Relaxed structures from a DFT study of an ordered monolayer of the carboxylic acid C13H26O2 (R-COOH → RCOO* + ½ H2, R = dodecyl) on bare Ta(110)

They can include metastable forms, forms that only their symmetry keeps from distorting, and reference structures, such as a clean host or a free molecule. Many lattices were held, and may come from another functional. Learned potentials proposed many of the starting structures, and made any amorphous part.

A slab (26 C, 50 H, 4 O and 20 Ta atoms), relaxed in rev-vdW-DF2 with the first 10 atoms held:
100
Lattice="-6.6556 2.6893 0 -0.9508 -5.3786 0 0 0 42" pbc="T T F"
Ta -2.852 -4.034 1
Ta -6.656 -1.345 1
Ta -3.803 -1.345 1
Ta -0.951 -1.345 1
Ta -4.754 1.345 1
Ta -4.754 -2.689 3.329
Ta -1.902 -2.689 3.329
Ta -5.705 0 3.329
Ta -2.852 0 3.329
Ta 0 0 3.329
Ta -2.84 -4.021 5.632
Ta -3.818 -1.365 5.636
Ta -6.656 -1.342 5.647
Ta -0.929 -1.34 5.657
Ta -4.775 1.341 5.662
Ta -2.868 0.002 7.709
Ta -1.868 -2.701 8.024
Ta -7.597 -2.657 8.065
Ta -4.795 -2.68 8.057
Ta -5.718 -0.028 8.088
O -2.21 -2.579 10.101
O -6.61 2.398 10.14
O -4.447 -2.778 10.153
O -5.796 0.308 10.158
C -3.313 -2.686 10.747
C -6.193 1.364 10.771
C -3.258 -2.682 12.247
C -6.111 1.39 12.269
H -7.338 -1.862 12.438
H -3.515 -0.536 12.387
H -2.2 -2.741 12.543
H -5.033 1.353 12.521
H -3.759 -3.594 12.624
H -4.996 -1.454 12.673
H -1.194 -0.107 12.749
H -6.531 0.443 12.654
C -3.911 -1.445 12.88
C -0.103 -0.089 12.932
C -7.421 -2.731 14.432
C -3.63 -1.392 14.382
H -2.535 -1.386 14.543
H -6.325 -2.721 14.589
H -3.897 0.741 14.62
H -1.036 -3.287 14.666
H -3.994 -2.325 14.855
H -0.173 -0.974 14.911
H -2.48 -4.237 15.03
H -5.341 -0.207 14.988
C -4.241 -0.194 15.104
C -1.379 -4.222 15.151
C -1.025 -4.175 16.637
C -3.88 -0.153 16.59
H -6.579 -1.475 16.75
H -2.778 -0.144 16.697
H -5.088 -3.4 16.845
H -1.287 -2.043 16.885
H -1.364 -5.111 17.125
H -4.218 -1.089 17.075
H -5.57 1.029 17.247
H -2.72 -2.994 17.286
C -4.467 1.042 17.337
C -1.617 -2.979 17.378
C -4.073 1.079 18.813
C -1.225 -2.938 18.855
H -6.777 -0.242 18.941
H -2.969 1.086 18.899
H -5.268 -2.167 19.085
H -1.468 -0.806 19.125
H -1.555 -3.875 19.347
H -4.403 0.142 19.304
H -2.901 -1.751 19.538
H -5.75 2.265 19.498
C -5.596 -3.106 19.575
C -1.796 -1.744 19.615
C -5.185 -3.082 21.046
H -4.08 -3.081 21.117
C -1.385 -1.721 21.086
H -6.936 0.967 21.157
H -5.412 -0.951 21.34
H -1.607 0.409 21.384
H -4.562 1.357 21.532
H -1.714 -2.661 21.571
H -6.846 -1.892 21.758
C -5.741 -1.892 21.824
H -3.044 -0.528 21.797
C -1.939 -0.532 21.866
C -5.318 -1.881 23.294
C -1.515 -0.525 23.336
H -4.214 -1.872 23.353
H -0.412 -0.517 23.394
H -5.579 0.258 23.62
H -2.731 -3.765 23.666
H -5.635 -2.826 23.772
H -1.833 -1.471 23.812
H -6.987 -0.72 24.08
C -5.886 -0.699 24.074
H -3.182 0.632 24.135
C -2.081 0.656 24.12
H -5.544 -0.699 25.121
H -1.731 0.656 25.164

A slab (26 C, 50 H, 4 O and 20 Ta atoms), relaxed in rev-vdW-DF2 with the first 10 atoms held:
100
Lattice="6.6556 5.3786 0 -3.8032 2.6893 0 0 0 42" pbc="T T F"
Ta -1.902 1.345 1
Ta 0.951 1.345 1
Ta 0 4.034 1
Ta 2.852 4.034 1
Ta 1.902 6.723 1
Ta 0 0 3.329
Ta -0.951 2.689 3.329
Ta 1.902 2.689 3.329
Ta 0.951 5.379 3.329
Ta 3.803 5.379 3.329
Ta 0.934 1.332 5.613
Ta 0.002 4.036 5.627
Ta 2.87 4.046 5.616
Ta -1.904 1.351 5.654
Ta 1.906 6.719 5.663
Ta 1.898 2.677 7.722
Ta 3.845 5.344 8.015
Ta -0.016 0.049 8.066
Ta -0.962 2.727 8.07
Ta 0.955 5.331 8.059
O -1.318 2.759 10.146
O 3.581 5.202 10.087
O -3.562 2.686 10.162
O 1.336 5.087 10.151
C 2.483 4.92 10.698
C -2.434 2.631 10.769
H 2.89 3.154 11.702
C 2.607 4.188 12.002
C -2.356 2.304 12.232
H 4.661 6.636 12.25
H 0.526 3.74 12.335
H 3.492 4.579 12.534
H 2.182 7.344 12.512
H -1.538 2.901 12.672
C 1.379 4.152 12.904
C 3.026 7.797 13.064
H -0.08 0.793 13.215
H 1.098 5.18 13.196
H 1.856 2.269 13.859
C 1.649 3.316 14.157
H 3.453 6.04 14.239
C 3.22 7.107 14.416
H 2.579 3.677 14.64
H -0.408 2.948 14.739
H -2.536 2.147 14.909
H 4.93 4.121 14.907
C 0.525 3.337 15.193
C 2.047 7.198 15.389
H 0.309 4.384 15.482
H 5.644 5.567 15.637
H 1.065 1.473 16.154
C 0.859 2.522 16.443
H 2.527 5.352 16.404
C 2.327 6.409 16.67
H 1.805 2.902 16.879
H -1.177 2.161 17.091
H 3.266 6.784 17.123
H 4.076 3.39 17.282
C -0.23 2.549 17.516
C 1.218 6.459 17.72
H -0.436 3.598 17.805
H 4.824 4.821 18.005
H 0.343 0.691 18.469
H 1.767 4.596 18.675
C 0.139 1.74 18.76
C 1.569 5.646 18.967
H 1.092 2.126 19.173
H 2.524 6.024 19.386
H -1.88 1.367 19.454
H -0.452 5.279 19.651
C -0.926 1.764 19.857
H -1.135 2.812 20.147
C 0.5 5.674 20.058
H 4.097 4.034 20.348
H 6.343 5.294 20.802
H 1.114 3.826 21.007
C -0.525 0.962 21.096
C 0.896 4.872 21.298
H 0.429 1.363 21.492
H 1.848 5.276 21.699
H 4.131 5.935 21.823
H -1.102 4.45 22.017
C 5.083 6.35 22.21
C -0.157 4.882 22.405
H -1.796 2.017 22.499
H 3.409 3.239 22.679
H 1.95 7.211 23.146
H 0.523 3.074 23.374
C 5.513 5.559 23.446
C 0.274 4.114 23.655
H -0.199 0.607 23.836
H 1.211 4.555 24.043
H 3.516 5.104 24.197
H -1.725 3.66 24.402
C 4.462 5.545 24.555
C -0.784 4.113 24.758
H 4.24 6.566 24.907
H 2.788 2.45 25.088
H 4.797 4.956 25.423
H -0.451 3.543 25.639

A slab (20 Ta atoms), relaxed in rev-vdW-DF2 with the first 10 atoms held:
20
Lattice="6.6556 5.3786 0 -3.8032 2.6893 0 0 0 42" pbc="T T F"
Ta -1.902 1.345 1
Ta 0.951 1.345 1
Ta 0 4.034 1
Ta 2.852 4.034 1
Ta 1.902 6.723 1
Ta 0 0 3.329
Ta -0.951 2.689 3.329
Ta 1.902 2.689 3.329
Ta 0.951 5.379 3.329
Ta 3.803 5.379 3.329
Ta 0.952 1.345 5.647
Ta 0 4.033 5.647
Ta 2.852 4.033 5.647
Ta 1.903 6.723 5.647
Ta 4.754 6.722 5.647
Ta -3.801 2.689 7.891
Ta -0.952 2.687 7.891
Ta 1.901 2.691 7.893
Ta 0.952 5.378 7.89
Ta 3.804 5.379 7.894

A slab (26 C, 50 H, 4 O and 20 Ta atoms), relaxed in rev-vdW-DF2 with the first 10 atoms held:
100
Lattice="-6.6556 2.6893 0 -0.9508 -5.3786 0 0 0 42" pbc="T T F"
Ta -2.852 -4.034 1
Ta -6.656 -1.345 1
Ta -3.803 -1.345 1
Ta -0.951 -1.345 1
Ta -4.754 1.345 1
Ta -4.754 -2.689 3.329
Ta -1.902 -2.689 3.329
Ta -5.705 0 3.329
Ta -2.852 0 3.329
Ta 0 0 3.329
Ta -3.822 -1.353 5.612
Ta -0.921 -1.325 5.607
Ta -2.869 -4.033 5.662
Ta -6.682 -1.386 5.686
Ta -4.752 1.338 5.676
Ta -1.803 -2.648 7.871
Ta -2.943 -0.067 7.862
Ta -4.72 -2.69 7.953
Ta -5.716 -0.093 8.038
Ta -0.094 -0.104 8.203
O -1.91 -3.901 9.538
O -3.289 1.264 9.516
C -3.148 -3.249 9.688
O -5.766 -0.06 10.131
O -6.247 2.126 10.254
H -2.474 -1.584 10.815
C -6.031 0.999 10.812
C -3.245 -2.374 10.913
H -4.213 -1.841 10.855
C -3.122 -3.032 12.294
C -6.239 0.856 12.295
H -3.861 -3.848 12.399
H -2.126 -3.497 12.416
H -0.676 -1.979 12.402
H -7.003 -2.397 12.648
H -5.773 -0.084 12.628
H -2.694 -1.076 13.088
H -4.385 -1.532 13.157
C -5.818 2.037 13.172
H -5.676 -3.366 13.318
C -3.365 -1.927 13.326
H -0.95 -0.531 14.367
C -6.523 2.002 14.53
C -3.226 -2.246 14.812
H -2.193 -2.568 15.046
H -6.423 0.991 14.974
H -3.885 -3.093 15.088
H -6.951 -1.344 15.052
H -4.615 -0.686 15.343
H -2.934 -0.169 15.312
C -6.963 -2.343 15.532
C -3.592 -1.002 15.626
H -5.914 -2.574 15.794
H -2.193 -4.73 16.537
C -1.148 -4.969 16.807
C -3.527 -1.137 17.145
H -0.587 -2.952 17.339
H -0.223 -0.593 17.278
H -4.18 -1.969 17.474
H -2.501 -1.409 17.458
H -4.97 0.434 17.494
H -3.293 0.98 17.505
C -7.308 -1.256 17.827
C -3.955 0.157 17.839
H -6.279 -1.515 18.138
H -2.577 -3.604 18.745
C -1.545 -3.841 19.062
C -3.946 0.09 19.365
H -1.596 -4.829 19.561
H -1.013 -1.808 19.564
H -5.417 1.65 19.646
H -4.697 -3.159 19.684
H -4.6 -0.738 19.699
H -2.929 -0.163 19.721
C -4.406 1.394 20.017
C -1.078 -2.792 20.07
H -6.708 -0.345 20.403
H -3.013 -2.409 20.95
C -1.992 -2.668 21.288
C -4.423 1.345 21.544
H -2.074 -3.654 21.786
H -6.861 -2.49 21.799
H -1.388 -0.655 21.79
H -5.197 -1.904 21.852
H -5.075 0.514 21.877
H -3.41 1.102 21.917
C -5.853 -2.731 22.183
C -1.522 -1.628 22.304
H -0.524 -1.913 22.684
H -3.477 -1.166 23.084
C -2.484 -1.443 23.477
C -5.881 -2.786 23.709
H -2.616 -2.411 23.994
H -1.855 0.583 23.987
H -4.878 -2.979 24.119
H -6.249 -1.842 24.145
H -5.591 1.784 24.062
C -2.026 -0.388 24.483
H -1.083 -0.678 24.972
H -2.778 -0.231 25.272

A slab (20 Ta atoms), relaxed in rev-vdW-DF2 with the first 10 atoms held:
20
Lattice="-6.6556 2.6893 0 -0.9508 -5.3786 0 0 0 42" pbc="T T F"
Ta -2.852 -4.034 1
Ta -6.656 -1.345 1
Ta -3.803 -1.345 1
Ta -0.951 -1.345 1
Ta -4.754 1.345 1
Ta -4.754 -2.689 3.329
Ta -1.902 -2.689 3.329
Ta -5.705 0 3.329
Ta -2.852 0 3.329
Ta 0 0 3.329
Ta -2.851 -4.034 5.658
Ta -6.655 -1.346 5.659
Ta -3.802 -1.346 5.656
Ta -0.95 -1.345 5.66
Ta -4.754 1.342 5.657
Ta -4.755 -2.693 7.899
Ta -1.896 -2.69 7.905
Ta -5.707 -0.006 7.905
Ta -2.847 -0.002 7.899
Ta -6.653 2.686 7.909

A slab (13 C, 25 H, 2 O and 12 Ta atoms), relaxed in rev-vdW-DF2 with the first 6 atoms held:
52
Lattice="4.754 2.6893 0 -3.8032 2.6893 0 0 0 42" pbc="T T F"
Ta -1.902 1.345 1
Ta 0.951 1.345 1
Ta 0 4.034 1
Ta 0 0 3.329
Ta -0.951 2.689 3.329
Ta 1.902 2.689 3.329
Ta 0.977 1.34 5.611
Ta 0.014 4.034 5.662
Ta 2.867 4.022 5.674
Ta 0.058 0.053 7.909
Ta 1.907 2.637 7.957
Ta -0.915 2.766 7.989
O 0.611 3.703 9.314
O 3.333 3.007 9.503
C -0.641 4.306 9.761
C -0.889 3.999 11.221
H -0.973 2.901 11.331
H 1.935 1.737 11.505
H 1.21 4.261 11.639
H 4.016 2.962 12.084
C 0.245 4.545 12.101
C 0.235 4.05 13.546
H 0.221 2.941 13.558
H 2.373 4.258 13.744
H -0.691 4.375 14.061
H -3.294 2.97 14.313
C 1.463 4.55 14.308
H 1.568 2.931 15.743
C 1.586 4.04 15.743
H -1.014 1.524 15.822
H 0.703 4.359 16.332
C -1.889 1.837 16.426
H -1.873 2.946 16.424
C -1.717 1.333 17.858
H 0.442 1.503 17.905
H 3.02 2.914 17.864
C -0.426 1.823 18.515
H -0.408 2.932 18.503
H 2.17 4.34 18.469
H -0.255 0.221 19.962
C -0.245 1.33 19.95
H 1.913 1.517 19.999
H -1.115 1.644 20.559
C 1.041 1.831 20.607
H 1.051 2.939 20.593
C 1.226 1.342 22.044
H -2.58 2.925 22.054
H -0.404 4.239 22.109
H 0.354 1.652 22.649
C 2.512 1.862 22.686
H 2.517 2.964 22.724
H 2.633 1.492 23.716

A slab (13 C, 25 H, 2 O and 12 Ta atoms), relaxed in rev-vdW-DF2 with the first 6 atoms held:
52
Lattice="4.754 2.6893 0 -3.8032 2.6893 0 0 0 42" pbc="T T F"
Ta -1.902 1.345 1
Ta 0.951 1.345 1
Ta 0 4.034 1
Ta 0 0 3.329
Ta -0.951 2.689 3.329
Ta 1.902 2.689 3.329
Ta -1.914 1.366 5.608
Ta 0.945 1.356 5.664
Ta -0.013 4.045 5.673
Ta 1.93 2.767 7.903
Ta 0.059 0.061 8.001
Ta -0.997 2.669 7.951
O 0.44 1.813 9.355
O -1.112 4.15 9.471
C 1.438 0.831 9.748
C -2.489 3.096 11.194
H -1.846 2.205 11.327
H -3.529 2.765 11.375
H 2.748 1.849 11.871
H 1.073 2.377 12.092
C 1.745 1.501 12.179
H -1.62 2.659 13.646
C -1.987 3.706 13.63
H -0.046 4.549 13.997
H 0.806 0.993 14.082
C 2.76 1.867 14.481
H 2.426 2.924 14.473
H -0.729 2.974 15.921
C -0.893 4.071 15.923
H 1.203 4.558 16.088
H 1.966 1.548 16.478
H 3.929 3.149 16.662
C 0.27 4.739 16.658
H 0.52 3.137 18.089
C 0.458 4.244 18.091
H -2.157 1.865 18.164
H -0.439 4.496 18.692
H 0.701 0.541 18.769
C 1.705 4.812 18.769
H 1.927 3.204 20.199
C 1.901 4.313 20.199
H -0.702 1.857 20.261
H -1.597 3.264 20.844
H 1.021 4.592 20.81
C -1.583 2.156 20.862
C -1.398 1.677 22.302
H 3.377 3.26 22.317
H 0.769 1.927 22.391
H -2.282 1.971 22.899
C -0.131 2.227 22.954
H -0.148 3.33 22.982
H -0.016 1.868 23.988

A slab (13 C, 25 H, 2 O and 12 Ta atoms), relaxed in rev-vdW-DF2 with the first 6 atoms held:
52
Lattice="4.754 2.6893 0 -3.8032 2.6893 0 0 0 42" pbc="T T F"
Ta -1.902 1.345 1
Ta 0.951 1.345 1
Ta 0 4.034 1
Ta 0 0 3.329
Ta -0.951 2.689 3.329
Ta 1.902 2.689 3.329
Ta 0.936 1.315 5.62
Ta -1.892 1.363 5.683
Ta 0.002 4.04 5.656
Ta 1.905 2.62 7.837
Ta -0.04 0.032 7.983
Ta -0.925 2.695 8.079
O 0.66 3.655 9.329
O -2.374 2.431 9.621
C 2.091 3.73 9.771
H -0.313 0.536 11.094
H 2.134 2.122 11.175
C 2.271 3.221 11.178
C -1.117 0.905 11.757
H -1.017 2.007 11.768
H 1.466 3.646 11.812
H -2.547 3.082 13.11
C 3.846 3.048 13.17
H -0.045 4.632 13.16
C 0.442 0.759 13.765
H 0.53 1.865 13.757
H 3.032 3.406 13.83
H -0.981 2.955 15.14
C -3.146 2.935 15.188
H 1.515 4.519 15.2
H -0.158 0.619 15.839
H 2.101 1.754 15.755
C -1.797 3.34 15.782
H -1.676 1.746 17.245
C -1.593 2.851 17.216
H 0.574 2.899 17.19
C -0.255 3.277 17.82
H -0.174 4.382 17.786
H -2.418 3.228 17.852
H -0.12 1.695 19.292
C -0.06 2.801 19.259
H 2.105 2.902 19.257
H 1.315 4.364 19.85
H -0.901 3.164 19.881
C 1.261 3.258 19.88
H 1.431 1.676 21.344
C 1.459 2.782 21.32
H 3.636 2.94 21.347
H 0.605 3.119 21.936
C 2.767 3.28 21.934
H -1.957 1.694 21.955
H 2.897 2.922 22.967

A slab (12 Ta atoms), relaxed in rev-vdW-DF2 with the first 6 atoms held:
12
Lattice="4.754 2.6893 0 -3.8032 2.6893 0 0 0 42" pbc="T T F"
Ta -1.902 1.345 1
Ta 0.951 1.345 1
Ta 0 4.034 1
Ta 0 0 3.329
Ta -0.951 2.689 3.329
Ta 1.902 2.689 3.329
Ta -1.902 1.345 5.662
Ta 0.951 1.346 5.656
Ta 0.001 4.037 5.657
Ta 0.004 0.008 7.896
Ta -0.948 2.697 7.895
Ta 1.898 2.685 7.899

A slab (26 C, 50 H, 4 O and 28 Ta atoms), relaxed in rev-vdW-DF2 with the first 14 atoms held:
108
Lattice="-9.5081 2.6893 0 -0.9508 -5.3786 0 0 0 42" pbc="T T F"
Ta -2.852 -4.034 1
Ta -9.508 -1.345 1
Ta -6.656 -1.345 1
Ta -3.803 -1.345 1
Ta -0.951 -1.345 1
Ta -7.606 1.345 1
Ta -4.754 1.345 1
Ta -7.606 -2.689 3.329
Ta -4.754 -2.689 3.329
Ta -1.902 -2.689 3.329
Ta -8.557 0 3.329
Ta -5.705 0 3.329
Ta -2.852 0 3.329
Ta 0 0 3.329
Ta -0.954 -1.366 5.6
Ta -3.813 -1.323 5.617
Ta -7.596 1.355 5.612
Ta -5.703 -4.023 5.675
Ta -2.856 -4.022 5.69
Ta -9.501 -1.353 5.671
Ta -6.662 -1.35 5.686
Ta -4.683 -2.615 7.944
Ta -2.911 -0.06 7.949
Ta -0.087 -0.079 7.926
Ta -8.463 0.066 7.919
Ta -7.754 -2.692 8.042
Ta -1.754 -2.624 7.977
Ta -5.649 0.078 7.957
O -6.198 -3.527 9.325
O -3.99 -4.028 9.518
O -1.064 -3.964 9.46
O -8.237 -1.211 9.607
C -4.316 0.777 9.709
C -9.39 -1.983 9.807
H -2.971 -1.231 10.663
H -5.46 -0.407 11.09
C -4.537 0.207 11.091
H -8.978 1.745 11.076
C -9.534 -2.608 11.195
H -7.397 -2.931 11.4
C -3.323 -0.622 11.524
H -10.317 -2.038 11.733
H -2.492 0.07 11.754
H -4.698 1.04 11.801
C -8.253 -2.64 12.032
H -1.659 -2.533 12.434
H -4.222 -2.393 12.383
H -8.027 -1.624 12.405
C -3.571 -1.557 12.706
H -7.562 0.738 12.779
C -7.425 1.756 13.198
C -2.253 -2.098 13.263
H -6.236 -3.638 13.54
H -4.121 -1.029 13.509
H -1.657 -1.243 13.643
H -8.345 1.966 13.78
H -2.822 -4.072 13.962
C -6.217 1.751 14.136
H -9.819 -1.006 14.343
C -2.406 -3.133 14.378
H -6.338 -0.373 14.48
H -7.136 -2.686 14.715
C -1.082 -3.421 15.091
H -3.146 -2.774 15.12
C -6.21 0.55 15.08
H -4.057 0.394 15.234
H -0.722 -2.484 15.561
H -0.467 -0.101 15.671
H -7.09 0.595 15.752
C -4.934 0.421 15.911
C -1.167 -4.514 16.155
H -5.112 -1.717 16.167
H -8.53 -2.099 16.257
H -4.8 1.324 16.537
H -2.004 -4.296 16.846
C -4.931 -0.823 16.797
H -2.785 -1.104 16.875
C -9.38 -1.976 16.956
H -8.634 1.294 17.389
H -9.183 -1.035 17.506
H -5.784 -0.774 17.502
C -3.634 -1.015 17.582
H -3.853 -3.142 17.894
C -8.442 2.235 17.942
H -7.244 -3.383 18.021
H -3.432 -0.108 18.184
C -3.662 -2.235 18.501
H -1.514 -2.476 18.605
H -9.289 2.35 18.644
C -8.089 -3.28 18.729
H -7.345 -0.01 19.14
H -4.52 -2.151 19.197
C -2.374 -2.423 19.301
H -7.898 -2.344 19.29
H -2.541 -4.56 19.553
H -4.968 0.634 19.743
C -7.131 0.92 19.701
H -2.201 -1.528 19.93
C -2.383 -3.668 20.188
H -9.724 -1.19 20.33
C -5.805 0.775 20.448
H -7.959 1.037 20.424
H -3.251 -3.624 20.872
C -1.095 -3.832 20.994
H -6.537 -3.702 21.044
H -5.815 -0.086 21.135
H -1.107 -4.75 21.603
H -0.947 -2.979 21.677

A slab (26 C, 50 H, 4 O and 28 Ta atoms), relaxed in rev-vdW-DF2 with the first 14 atoms held:
108
Lattice="-9.5081 2.6893 0 -0.9508 -5.3786 0 0 0 42" pbc="T T F"
Ta -2.852 -4.034 1
Ta -9.508 -1.345 1
Ta -6.656 -1.345 1
Ta -3.803 -1.345 1
Ta -0.951 -1.345 1
Ta -7.606 1.345 1
Ta -4.754 1.345 1
Ta -7.606 -2.689 3.329
Ta -4.754 -2.689 3.329
Ta -1.902 -2.689 3.329
Ta -8.557 0 3.329
Ta -5.705 0 3.329
Ta -2.852 0 3.329
Ta 0 0 3.329
Ta -2.84 -4.019 5.629
Ta -0.936 -1.342 5.63
Ta -7.603 1.34 5.637
Ta -6.668 -1.359 5.654
Ta -9.49 -1.339 5.668
Ta -3.802 -1.327 5.665
Ta -4.763 1.335 5.658
Ta -10.435 -2.671 7.915
Ta -1.879 -2.679 7.908
Ta -4.737 -2.619 7.948
Ta -2.809 0.035 7.919
Ta -7.66 -2.711 7.989
Ta -8.525 0.041 7.99
Ta -5.682 0.009 7.955
O -3.182 -1.696 9.282
O -10.1 -0.921 9.34
O -4.356 0.239 9.546
O -7.892 -1.402 9.626
C -9.17 -1.98 9.737
C -4.475 -1.166 9.76
H -6.959 1.369 10.801
H -9.47 2.218 11.014
C -9.494 -2.561 11.097
H -3.319 -3.133 11.164
C -4.682 -1.461 11.232
H -5 -3.612 11.42
H -5.744 -1.265 11.469
C -7.391 1.967 11.632
C -4.247 -2.855 11.697
H -9.711 -1.728 11.797
H -4.081 -0.704 11.775
H -7.533 -2.733 11.96
H -8.138 0.065 12.362
C -7.772 1.022 12.781
H -2.261 -4.202 12.975
H -5.682 0.573 13.074
C -3.955 -2.894 13.201
H -8.608 1.442 13.369
H -3.366 -1.994 13.468
H -2.786 0.334 13.46
C -3.15 -4.122 13.63
C -6.572 0.783 13.697
H -4.894 -2.829 13.782
H -6.829 -1.305 14.226
H -6.347 1.734 14.222
C -6.707 -0.329 14.737
H -10.305 -2.353 14.759
H -4.571 -0.421 14.986
C -2.688 -4.058 15.087
H -2.241 -3.061 15.275
H -1.133 -0.757 15.291
H -7.619 -0.18 15.348
C -1.656 -5.125 15.453
C -5.468 -0.354 15.632
H -3.562 -4.133 15.763
H -5.39 0.623 16.149
H -5.456 -2.455 16.18
H -7.776 2.151 16.516
C -5.393 -1.466 16.677
H -3.239 -1.41 16.765
C -1.146 -5.005 16.888
H -0.754 -3.979 17.044
H -9.003 1.026 17.121
C -8.609 2.056 17.241
H -6.262 -1.405 17.362
C -4.091 -1.369 17.473
H -1.042 0.26 17.592
H -4.039 -0.369 17.947
H -3.92 -3.441 18.083
H -6.141 1.304 18.316
C -3.891 -2.436 18.547
H -1.736 -2.267 18.556
C -8.067 2.231 18.66
H -8.616 -2.12 18.767
H -7.378 0.197 18.929
C -6.98 1.226 19.035
H -4.73 -2.403 19.268
C -2.566 -2.254 19.29
H -8.902 2.153 19.383
H -2.546 -1.247 19.752
H -2.312 -4.309 19.91
H -4.499 0.476 20.15
C -2.295 -3.302 20.368
H -9.63 -0.414 20.353
C -6.446 1.414 20.456
H -6.995 -2.938 20.557
H -5.752 -0.631 20.757
C -5.365 0.399 20.828
H -3.117 -3.287 21.108
C -0.957 -3.081 21.075
H -7.286 1.344 21.171
H -0.934 -2.1 21.578
H -0.761 -3.853 21.835
H -5 0.549 21.855

A slab (26 C, 50 H, 4 O and 28 Ta atoms), relaxed in rev-vdW-DF2 with the first 14 atoms held:
108
Lattice="-9.5081 2.6893 0 -0.9508 -5.3786 0 0 0 42" pbc="T T F"
Ta -2.852 -4.034 1
Ta -9.508 -1.345 1
Ta -6.656 -1.345 1
Ta -3.803 -1.345 1
Ta -0.951 -1.345 1
Ta -7.606 1.345 1
Ta -4.754 1.345 1
Ta -7.606 -2.689 3.329
Ta -4.754 -2.689 3.329
Ta -1.902 -2.689 3.329
Ta -8.557 0 3.329
Ta -5.705 0 3.329
Ta -2.852 0 3.329
Ta 0 0 3.329
Ta -6.643 -1.374 5.594
Ta -9.493 -1.303 5.598
Ta -2.871 -4.032 5.682
Ta -0.988 -1.359 5.689
Ta -3.794 -1.341 5.659
Ta -4.743 1.332 5.695
Ta -7.606 1.356 5.656
Ta -10.28 -2.707 7.822
Ta -4.719 -2.608 7.945
Ta -5.854 -0.06 7.936
Ta -8.628 -0.025 7.872
Ta -7.513 -2.598 7.986
Ta -1.875 -2.762 8.055
Ta -2.981 0.025 8.123
O -2.154 -4.601 9.292
O -6.009 1.451 9.49
O -4.644 -3.888 9.642
O -2.006 -1.318 9.593
C -0.802 -0.578 9.731
C -4.848 0.745 9.869
H -8.717 0.166 10.713
H -4.003 -1.663 10.867
H -9.738 -2.693 11.096
C -0.191 -0.628 11.101
H -6.064 -0.227 11.291
C -5.035 0.175 11.265
H -0.785 -2.664 11.518
C -9.363 0.624 11.499
C -4.058 -0.916 11.678
H -3.043 -0.495 11.773
H -0.892 -0.185 11.838
H -5.003 1.029 11.977
H -3.433 -3.468 12.38
H -7.916 -1.489 12.564
C -8.655 0.531 12.848
H -7.67 1.032 12.783
H -5.461 -2.053 12.866
C -4.434 -1.647 12.964
C -3.466 -2.796 13.261
C -8.475 -0.909 13.327
H -2.44 -2.39 13.37
H -9.469 -1.392 13.404
H -9.232 1.095 13.606
H -4.461 -0.946 13.822
H -1.9 -0.062 13.922
H -4.854 -4 14.404
H -7.167 -3.079 14.444
C -3.825 -3.6 14.51
H -6.744 -0.572 14.579
C -7.757 -1.007 14.673
C -2.864 -4.755 14.792
H -1.832 -4.36 14.883
C -7.651 -2.435 15.205
H -8.669 -2.852 15.345
H -3.853 -2.926 15.388
H -8.286 -0.379 15.415
H -1.288 -2.013 15.47
H -3.293 -0.567 15.96
C -2.263 -0.169 16.051
C -1.3 -1.321 16.336
H -5.405 0.752 16.313
H -5.852 -2.139 16.364
H -0.268 -0.924 16.42
C -6.875 -2.533 16.518
H -2.281 0.516 16.921
H -10.155 -1.251 17.026
C -5.842 1.425 17.076
H -7.342 -1.87 17.271
H -6.865 1.043 17.261
H -2.673 -2.508 17.513
C -1.644 -2.105 17.602
C -0.677 -3.252 17.894
H -9.158 -0.159 17.997
H -4.943 -3.697 18.164
H -4.581 -0.784 18.199
C -5.024 1.33 18.364
H -1.665 -1.415 18.467
H -8.56 2.187 18.592
H -2.061 -4.447 19.042
C -4.973 -0.078 18.956
H -6.389 -3.349 19.115
C -1.037 -4.042 19.153
H -6.004 -0.417 19.179
C -9.571 -2.493 19.444
H -8.554 -2.107 19.627
H -1.076 -3.353 20.017
H -3.094 0.156 19.998
H -3.687 -2.31 20.092
C -4.125 -0.176 20.226
H -8.922 2.307 20.332
C -4.093 -1.585 20.816
H -4.511 0.537 20.978
H -5.108 -1.923 21.086
H -3.473 -1.633 21.725

A slab (28 Ta atoms), relaxed in rev-vdW-DF2 with the first 14 atoms held:
28
Lattice="-9.5081 2.6893 0 -0.9508 -5.3786 0 0 0 42" pbc="T T F"
Ta -2.852 -4.034 1
Ta -9.508 -1.345 1
Ta -6.656 -1.345 1
Ta -3.803 -1.345 1
Ta -0.951 -1.345 1
Ta -7.606 1.345 1
Ta -4.754 1.345 1
Ta -7.606 -2.689 3.329
Ta -4.754 -2.689 3.329
Ta -1.902 -2.689 3.329
Ta -8.557 0 3.329
Ta -5.705 0 3.329
Ta -2.852 0 3.329
Ta 0 0 3.329
Ta -2.852 -4.035 5.661
Ta -9.507 -1.346 5.66
Ta -6.654 -1.345 5.661
Ta -3.803 -1.345 5.66
Ta -0.95 -1.345 5.662
Ta -7.606 1.343 5.661
Ta -4.752 1.344 5.659
Ta -10.454 -2.687 7.89
Ta -7.602 -2.692 7.889
Ta -4.753 -2.691 7.89
Ta -1.902 -2.69 7.888
Ta -8.558 -0.005 7.889
Ta -5.701 0.001 7.888
Ta -2.851 -0.003 7.888
